Relaxed structures from a DFT study of an ordered monolayer of the thiol C12H23F3S (R-SH → RS* + H*, R = 12,12,12-trifluorododecyl, H* on a surface anion) on bare Cu2O(111)

They can include metastable forms, forms that only their symmetry keeps from distorting, and reference structures, such as a clean host or a free molecule. Many lattices were held, and may come from another functional. Learned potentials proposed many of the starting structures, and made any amorphous part.

A slab (12 C, 16 Cu, 3 F, 23 H, 8 O and 1 S atoms), relaxed in rev-vdW-DF2 with the first 12 atoms held:
63
Lattice="2.9912 -5.1809 0 2.9912 5.1809 0 0 0 48" pbc="T T F"
O 3.5 1.739 1
Cu 1.951 -2.578 1.627
Cu 3.378 0.077 1.687
Cu 2.124 2.662 1.716
O 3.496 -1.709 2.111
Cu 0.98 -0.497 2.224
O 2.842 -4.786 3.472
Cu 3.041 -1.505 3.914
Cu 1.334 1.229 4.211
Cu 4.325 1.218 4.158
Cu 2.772 3.872 4.253
O 2.842 2.11 4.836
O 2.728 -1.357 5.765
Cu 1.248 -0.459 6.446
Cu 2.75 -3.084 6.469
Cu 4.2 -0.482 6.518
Cu 2.794 2.211 6.695
O 5.728 0.368 7.173
O 2.639 2.352 8.539
Cu 2.436 0.469 8.734
Cu 3.976 -2.056 8.856
Cu 2.803 -4.649 9.048
O 2.376 -1.27 9.51
Cu 4.013 2.05 9.836
H 2.495 -1.093 10.467
S 2.504 -4.079 11.131
H 4.487 -1.118 11.186
C 4.781 -0.393 11.964
H 0.749 -1.235 12.346
H 3.877 -0.076 12.51
H 2.068 2.129 12.672
C 2.805 4.148 12.904
C 2.283 2.837 13.497
H 3.067 4.86 13.71
H 4.302 -2.165 13.999
H 4.221 2.001 13.975
H 2.495 0.175 14.281
C 3.256 2.194 14.486
C 2.724 0.894 15.092
H 3.481 2.912 15.3
H 4.655 0.051 15.592
H 1.756 1.095 15.594
H 2.935 -1.779 15.868
C 3.683 0.243 16.09
C 3.153 -1.063 16.685
H 3.898 0.957 16.909
H 2.18 -0.867 17.18
H 2.08 3.248 17.188
H 3.358 -3.731 17.531
C 4.109 -1.706 17.69
C 3.553 -2.982 18.324
H 4.339 -0.977 18.488
H 2.572 -2.762 18.788
H 2.482 1.397 18.932
H 0.797 -0.46 19.162
C 1.491 1.597 19.38
C 0.922 0.297 19.955
H 1.649 2.324 20.195
H 2.922 -4.713 20.409
F 3.075 -0.552 20.581
C 1.787 -0.323 21.023
F 1.301 -1.54 21.423
F 1.893 0.455 22.134

A slab (12 C, 16 Cu, 3 F, 23 H, 8 O and 1 S atoms), relaxed in rev-vdW-DF2 with the first 12 atoms held:
63
Lattice="2.9912 -5.1809 0 2.9912 5.1809 0 0 0 48" pbc="T T F"
O 3.5 1.739 1
Cu 1.951 -2.578 1.627
Cu 3.378 0.077 1.687
Cu 2.124 2.662 1.716
O 3.496 -1.709 2.111
Cu 0.98 -0.497 2.224
O 2.842 -4.786 3.472
Cu 3.041 -1.505 3.914
Cu 1.334 1.229 4.211
Cu 4.325 1.218 4.158
Cu 2.772 3.872 4.253
O 2.842 2.11 4.836
O 2.746 -1.318 5.769
Cu 2.736 -3.028 6.529
Cu 1.242 -0.464 6.461
Cu 4.253 -0.463 6.476
Cu 2.689 2.073 6.685
O 5.747 0.406 7.194
O 2.471 2.138 8.52
Cu 3.971 3.252 8.815
Cu 3.957 -2.027 8.874
Cu 5.67 0.448 9.078
O 2.489 -1.059 9.603
Cu 3.342 0.981 9.808
H 2.441 -1.345 10.542
S 5.079 0.863 11.124
H 4.8 -1.544 11.526
H 1.212 -1.097 11.949
C 5.097 -0.68 12.147
C 3.482 4.281 12.764
H 4.333 -0.541 12.931
H 0.829 0.035 13.251
H 3.174 2.2 13.277
H 2.625 -2.523 13.474
C 3.53 3.128 13.767
C 1.949 -2.277 14.316
H 2.83 3.333 14.6
H 2.325 -1.329 14.752
H 4.641 0.852 14.94
H 1.131 1.32 15.057
C 2.033 -3.381 15.37
C 3.451 -3.603 15.899
H 4.35 2.043 16.214
H 3.839 -2.65 16.311
H 2.599 -0.116 16.629
H 3.11 4.731 16.581
C 0.548 0.494 16.974
C 1.972 0.237 17.471
H 2.898 -4.401 17.831
H 2.419 1.192 17.805
H 1.585 -1.733 18.283
H 4.084 -1.412 18.335
C 2.027 -0.774 18.615
C 3.442 -1.02 19.144
H 1.389 -0.419 19.446
H 3.883 -0.061 19.468
H 3.015 -2.975 20.026
F 2.666 2.351 19.956
C 3.438 -1.999 20.321
C 1.816 2.914 20.886
H 2.819 -1.612 21.148
F 2.438 4.055 21.323
F 1.781 2.051 21.943

A slab (12 C, 16 Cu, 3 F, 23 H, 8 O and 1 S atoms), relaxed in rev-vdW-DF2 with the first 12 atoms held:
63
Lattice="2.9912 -5.1809 0 2.9912 5.1809 0 0 0 48" pbc="T T F"
O 3.5 1.739 1
Cu 1.951 -2.578 1.627
Cu 3.378 0.077 1.687
Cu 2.124 2.662 1.716
O 3.496 -1.709 2.111
Cu 0.98 -0.497 2.224
O 2.842 -4.786 3.472
Cu 3.041 -1.505 3.914
Cu 1.334 1.229 4.211
Cu 4.325 1.218 4.158
Cu 2.772 3.872 4.253
O 2.842 2.11 4.836
O 2.747 -1.358 5.784
Cu 2.755 -3.068 6.546
Cu 1.269 -0.494 6.536
Cu 4.236 -0.505 6.544
Cu 2.746 2.1 6.67
O 5.747 0.371 7.225
O 2.591 2.098 8.502
Cu 4.055 -2.163 8.985
Cu 2.549 0.331 9.015
Cu 5.546 0.353 9.1
Cu 4.079 2.917 9.207
O 2.582 -1.349 9.865
H 2.822 -1.252 10.816
S 4.883 0.475 11.123
H 1.843 1.391 11.622
H 0.759 -0.852 11.961
C 0.256 0.07 12.298
C 1.26 1.192 12.544
H 3.708 -3.053 12.777
H 5.723 -0.177 13.243
H 3.831 2.161 13.188
H 2.767 -0.083 13.434
C 2.204 0.835 13.696
C 3.196 1.936 14.066
H 2.643 2.867 14.3
H 1.598 0.578 14.587
H 2.777 -2.372 14.753
H 4.59 0.595 15.038
C 4.076 1.553 15.257
C 2.127 -2.574 15.628
H 1.619 -1.614 15.851
H 3.433 1.349 16.136
H 4.73 -1.781 16.339
H 3.482 -3.951 16.605
C 2.991 -2.981 16.821
C 4.053 -1.948 17.2
H 3.564 -0.976 17.397
H 2.337 -3.166 17.697
H 3.603 4.082 18.044
H 2.404 1.867 18.213
C 1.879 2.818 18.423
C 2.891 3.876 18.864
H 5.354 -0.358 19.072
H 4.184 -2.577 19.263
F 2.58 -0.369 19.666
H 4.235 2.515 19.924
C 3.658 3.436 20.114
C 1.639 -0.71 20.616
H 2.963 3.221 20.943
F 1.022 0.46 20.975
F 2.337 -1.141 21.708

A slab (24 C, 48 Cu, 6 F, 46 H, 24 O and 2 S atoms), relaxed in rev-vdW-DF2 with the first 36 atoms held:
150
Lattice="8.9736 5.1809 0 0 10.3618 0 0 0 48" pbc="T T F"
O 0.509 6.92 1
O 6.491 6.92 1
O 3.5 12.101 1
Cu 1.951 7.784 1.627
Cu 7.934 7.784 1.627
Cu 4.942 12.965 1.627
Cu 2.124 2.662 1.716
Cu 0.387 5.258 1.687
Cu 6.369 5.258 1.687
Cu 5.116 7.843 1.716
Cu 3.378 10.439 1.687
Cu 8.107 13.024 1.716
O 0.505 3.472 2.111
O 3.496 8.653 2.111
O 6.487 13.834 2.111
Cu 3.972 4.684 2.224
Cu 0.98 9.865 2.224
Cu 6.963 9.865 2.224
O 2.842 5.576 3.472
O 8.824 5.576 3.472
O 5.833 10.757 3.472
Cu 0.05 3.676 3.914
Cu 6.032 3.676 3.914
Cu 3.041 8.857 3.914
Cu 1.334 1.229 4.211
Cu 1.334 6.399 4.158
Cu 4.325 6.41 4.211
Cu 7.316 6.399 4.158
Cu 4.325 11.579 4.158
Cu 7.316 11.591 4.211
Cu 2.772 3.872 4.253
Cu 5.763 9.053 4.253
Cu 8.754 14.234 4.253
O 2.842 2.11 4.836
O 5.833 7.291 4.836
O 8.824 12.472 4.836
O 2.738 9.059 5.744
O 5.843 3.868 5.777
O 8.658 8.986 5.756
Cu 1.206 4.669 6.431
Cu 4.317 4.696 6.457
Cu 2.778 7.327 6.466
Cu 7.206 9.892 6.54
Cu 7.308 4.74 6.574
Cu 8.722 7.284 6.563
Cu 1.266 9.883 6.563
Cu 4.176 9.94 6.588
Cu 5.764 12.53 6.552
Cu 2.771 2.17 6.689
Cu 5.792 7.312 6.699
Cu 8.808 12.551 6.688
O 2.756 5.537 7.023
O 5.712 10.8 7.243
O 8.786 5.581 7.32
O 2.723 2.227 8.532
O 8.855 12.703 8.531
O 5.679 7.394 8.553
Cu 2.698 10.557 8.635
Cu 4.036 8.428 8.691
H 0.238 0.379 8.806
Cu 1.692 8.201 8.763
Cu 1.23 3.287 8.869
Cu 4.222 3.272 8.871
Cu 2.793 5.809 8.909
Cu 7.24 8.333 8.915
Cu 8.725 10.872 8.859
Cu 7.263 13.556 8.898
Cu 5.675 5.601 9.007
Cu 5.272 10.595 9.073
O 8.693 9.203 9.582
O 5.771 3.91 9.747
O 0.788 10.663 9.678
H 0.746 1.194 10.09
S 2.818 7.187 10.575
Cu 5.688 12.577 10.631
H 0.562 6.34 11.017
H 2.876 2.114 11.105
H 0.58 8.924 11.172
S 5.273 10.552 11.246
H 2.933 9.966 11.388
C 1.278 6.937 11.607
H 0.872 3.478 11.885
H 7.571 4.861 11.986
C 0.671 8.26 12.049
C 3.573 10.632 11.986
H 7.61 12.712 11.994
C 2.973 12.026 12.112
H 0.926 0.962 12.262
H 1.619 6.317 12.454
H 3.664 2.318 12.678
C 8.259 13.301 12.682
C 1.605 1.649 12.801
H 5.555 3.645 12.849
H 5.546 6.167 12.84
H 1.355 8.769 12.753
C 0.96 3.034 12.896
H 7.857 7.609 12.889
H 7.849 10.113 12.91
C 7.614 14.664 12.942
H 3.698 10.167 12.98
H 1.622 3.7 13.481
C 6.208 4.224 13.537
C 8.551 8.166 13.549
H 8.26 4.89 13.619
H 8.308 12.707 13.614
H 3.503 5.003 13.691
H 1.709 1.224 13.82
C 5.584 5.598 13.79
H 3.535 7.519 13.858
H 5.894 8.916 13.922
C 7.961 9.543 13.852
H 5.851 11.413 14.021
C 4.183 5.519 14.399
H 6.235 3.655 14.487
H 6.244 6.169 14.47
H 8.615 7.588 14.492
H 8.673 10.107 14.486
C 6.611 9.46 14.567
H 1.503 6.325 14.726
C 3.597 6.886 14.766
C 6.021 10.821 14.941
H 3.845 2.239 15.109
H 1.63 8.847 15.06
H 3.991 10.102 15.174
H 4.215 4.89 15.309
C 2.222 6.788 15.429
H 4.296 7.401 15.453
H 6.726 8.849 15.484
H 6.759 11.39 15.539
C 4.718 10.719 15.735
H 8.532 12.804 15.751
C 1.671 8.134 15.905
F 1.684 3.485 16.043
F 8.642 5.095 16.145
C 4.09 12.078 16.051
H 2.284 6.1 16.29
H 2.083 11.288 16.393
C 0.273 7.983 16.509
H 4.82 12.713 16.584
H 2.355 8.566 16.656
H 4.909 10.173 16.68
C 2.824 11.928 16.899
C 8.678 14.439 17.073
C 2.131 2.871 17.19
H 0.278 7.247 17.331
F 7.392 14.273 17.513
F 2.95 3.777 17.816
H 3.052 11.461 17.871
F 1.038 2.708 17.992
F 0.431 9.731 18.132

A slab (24 C, 48 Cu, 6 F, 46 H, 24 O and 2 S atoms), relaxed in rev-vdW-DF2 with the first 36 atoms held:
150
Lattice="8.9736 5.1809 0 0 10.3618 0 0 0 48" pbc="T T F"
O 0.509 6.92 1
O 6.491 6.92 1
O 3.5 12.101 1
Cu 1.951 7.784 1.627
Cu 7.934 7.784 1.627
Cu 4.942 12.965 1.627
Cu 2.124 2.662 1.716
Cu 0.387 5.258 1.687
Cu 6.369 5.258 1.687
Cu 5.116 7.843 1.716
Cu 3.378 10.439 1.687
Cu 8.107 13.024 1.716
O 0.505 3.472 2.111
O 3.496 8.653 2.111
O 6.487 13.834 2.111
Cu 3.972 4.684 2.224
Cu 0.98 9.865 2.224
Cu 6.963 9.865 2.224
O 2.842 5.576 3.472
O 8.824 5.576 3.472
O 5.833 10.757 3.472
Cu 0.05 3.676 3.914
Cu 6.032 3.676 3.914
Cu 3.041 8.857 3.914
Cu 1.334 1.229 4.211
Cu 1.334 6.399 4.158
Cu 4.325 6.41 4.211
Cu 7.316 6.399 4.158
Cu 4.325 11.579 4.158
Cu 7.316 11.591 4.211
Cu 2.772 3.872 4.253
Cu 5.763 9.053 4.253
Cu 8.754 14.234 4.253
O 2.842 2.11 4.836
O 5.833 7.291 4.836
O 8.824 12.472 4.836
O 2.772 9.098 5.725
O 5.817 3.866 5.778
O 8.652 8.961 5.756
Cu 1.191 4.662 6.418
Cu 4.268 4.69 6.427
Cu 2.807 7.354 6.444
Cu 7.318 4.71 6.54
Cu 1.274 9.914 6.529
Cu 7.226 9.9 6.54
Cu 8.713 7.266 6.592
Cu 4.231 9.94 6.595
Cu 5.778 12.526 6.577
Cu 2.771 2.092 6.689
Cu 5.844 7.208 6.706
Cu 8.802 12.547 6.698
O 2.72 5.568 6.996
O 8.775 5.552 7.318
O 5.762 10.795 7.288
O 2.737 2.091 8.533
O 5.798 7.263 8.556
Cu 1.738 8.206 8.563
Cu 4.133 8.288 8.601
O 8.915 12.7 8.553
Cu 4.246 3.198 8.732
Cu 2.743 10.435 8.671
Cu 1.237 3.164 8.826
H 0.241 0.295 8.855
Cu 2.649 5.613 8.901
Cu 7.296 8.274 8.913
Cu 8.846 10.879 8.912
Cu 7.316 13.596 8.866
Cu 5.27 10.582 9.12
O 5.766 3.985 9.542
O 8.744 9.175 9.538
Cu 5.01 5.926 9.69
O 0.78 10.539 9.718
H 0.733 1.046 10.175
Cu 5.651 12.736 10.579
S 3.27 5.514 10.992
H 2.744 7.885 10.953
H 2.801 2.254 11.15
H 0.589 6.531 11.321
S 5.255 10.732 11.292
H 2.907 10.112 11.355
C 2.635 7.092 11.713
H 0.672 9.004 11.702
H 0.772 3.562 11.973
C 3.529 10.763 11.988
C 2.905 1.782 12.145
H 7.512 12.945 12.148
C 1.183 6.957 12.154
H 0.868 1.03 12.289
H 7.532 5.061 12.475
H 3.297 7.343 12.559
C 0.587 8.307 12.556
H 3.583 2.437 12.724
C 1.537 1.722 12.837
H 7.769 7.621 12.935
C 0.859 3.089 12.97
H 1.106 6.231 12.983
H 7.739 10.135 13.013
H 3.635 10.267 12.969
C 8.097 13.395 12.982
H 5.409 3.857 13.051
C 7.489 4.385 13.352
H 5.458 6.327 13.43
H 1.183 8.75 13.38
H 1.506 3.751 13.576
C 8.446 8.178 13.612
H 1.655 1.272 13.844
H 7.995 12.695 13.83
C 6.047 4.287 13.851
H 5.762 8.894 13.92
C 7.827 9.537 13.939
H 8.109 4.861 14.138
H 3.363 5.144 14.128
H 5.702 11.388 14.088
C 5.47 5.632 14.294
H 8.511 7.58 14.543
H 3.568 7.621 14.636
C 6.453 9.424 14.605
H 8.508 10.092 14.614
H 6.007 3.577 14.699
C 4.066 5.529 14.893
H 6.15 6.084 15.041
C 5.848 10.774 14.998
H 3.683 2.202 15.18
H 3.806 10.06 15.152
H 1.441 6.389 15.306
C 3.556 6.862 15.443
H 6.54 8.788 15.507
H 1.636 8.87 15.649
H 6.568 11.327 15.627
H 4.071 4.783 15.709
C 4.525 10.65 15.754
C 2.153 6.792 16.048
F 1.555 3.477 16.147
C 3.898 12.001 16.106
H 4.265 7.231 16.208
F 8.318 12.904 16.329
H 1.863 11.243 16.366
C 1.688 8.175 16.506
H 4.691 10.067 16.681
H 4.621 12.605 16.682
H 2.147 6.095 16.902
C 2.61 11.838 16.918
C 0.333 8.193 17.159
H 2.397 8.602 17.235
C 1.938 2.778 17.266
F 8.935 14.647 17.514
H 2.807 11.316 17.87
F 0.808 2.589 18.011
F 2.751 3.616 17.986
F 0.283 7.434 18.293

A slab (48 Cu and 24 O atoms), relaxed in rev-vdW-DF2 with the first 36 atoms held:
72
Lattice="8.9736 5.1809 0 0 10.3618 0 0 0 48" pbc="T T F"
O 0.509 6.92 1
O 6.491 6.92 1
O 3.5 12.101 1
Cu 1.951 7.784 1.627
Cu 7.934 7.784 1.627
Cu 4.942 12.965 1.627
Cu 2.124 2.662 1.716
Cu 0.387 5.258 1.687
Cu 6.369 5.258 1.687
Cu 5.116 7.843 1.716
Cu 3.378 10.439 1.687
Cu 8.107 13.024 1.716
O 0.505 3.472 2.111
O 3.496 8.653 2.111
O 6.487 13.834 2.111
Cu 3.972 4.684 2.224
Cu 0.98 9.865 2.224
Cu 6.963 9.865 2.224
O 2.842 5.576 3.472
O 8.824 5.576 3.472
O 5.833 10.757 3.472
Cu 0.05 3.676 3.914
Cu 6.032 3.676 3.914
Cu 3.041 8.857 3.914
Cu 1.334 1.229 4.211
Cu 1.334 6.399 4.158
Cu 4.325 6.41 4.211
Cu 7.316 6.399 4.158
Cu 4.325 11.579 4.158
Cu 7.316 11.591 4.211
Cu 2.772 3.872 4.253
Cu 5.763 9.053 4.253
Cu 8.754 14.234 4.253
O 2.842 2.11 4.836
O 5.833 7.291 4.836
O 8.824 12.472 4.836
O 5.802 3.896 5.774
O 8.768 8.824 5.783
O 2.69 9.016 5.758
Cu 7.325 9.861 6.333
Cu 4.218 9.952 6.272
Cu 4.247 4.724 6.388
Cu 5.808 12.52 6.427
Cu 1.256 4.587 6.464
Cu 2.738 7.299 6.49
Cu 7.338 4.64 6.578
Cu 8.766 7.104 6.578
Cu 1.209 9.833 6.574
Cu 2.761 1.925 6.692
Cu 5.839 7.021 6.707
Cu 8.854 12.381 6.689
O 5.791 10.749 6.954
O 2.721 5.545 7.113
O 8.761 5.453 7.422
Cu 5.651 9.35 8.258
O 8.926 12.269 8.545
O 2.701 1.682 8.551
O 5.86 6.563 8.555
Cu 3.076 4.65 8.755
Cu 1.234 2.786 8.93
Cu 7.299 7.695 8.982
Cu 1.579 7.885 8.983
Cu 8.6 10.467 8.967
Cu 7.331 13.046 9.046
Cu 5.648 4.797 9.101
Cu 4.402 7.549 9.147
Cu 3.194 10.286 9.054
Cu 4.205 2.535 9.177
O 8.672 8.744 9.564
Cu 5.898 11.216 9.65
O 3.066 8.597 9.763
O 5.77 13.499 9.918
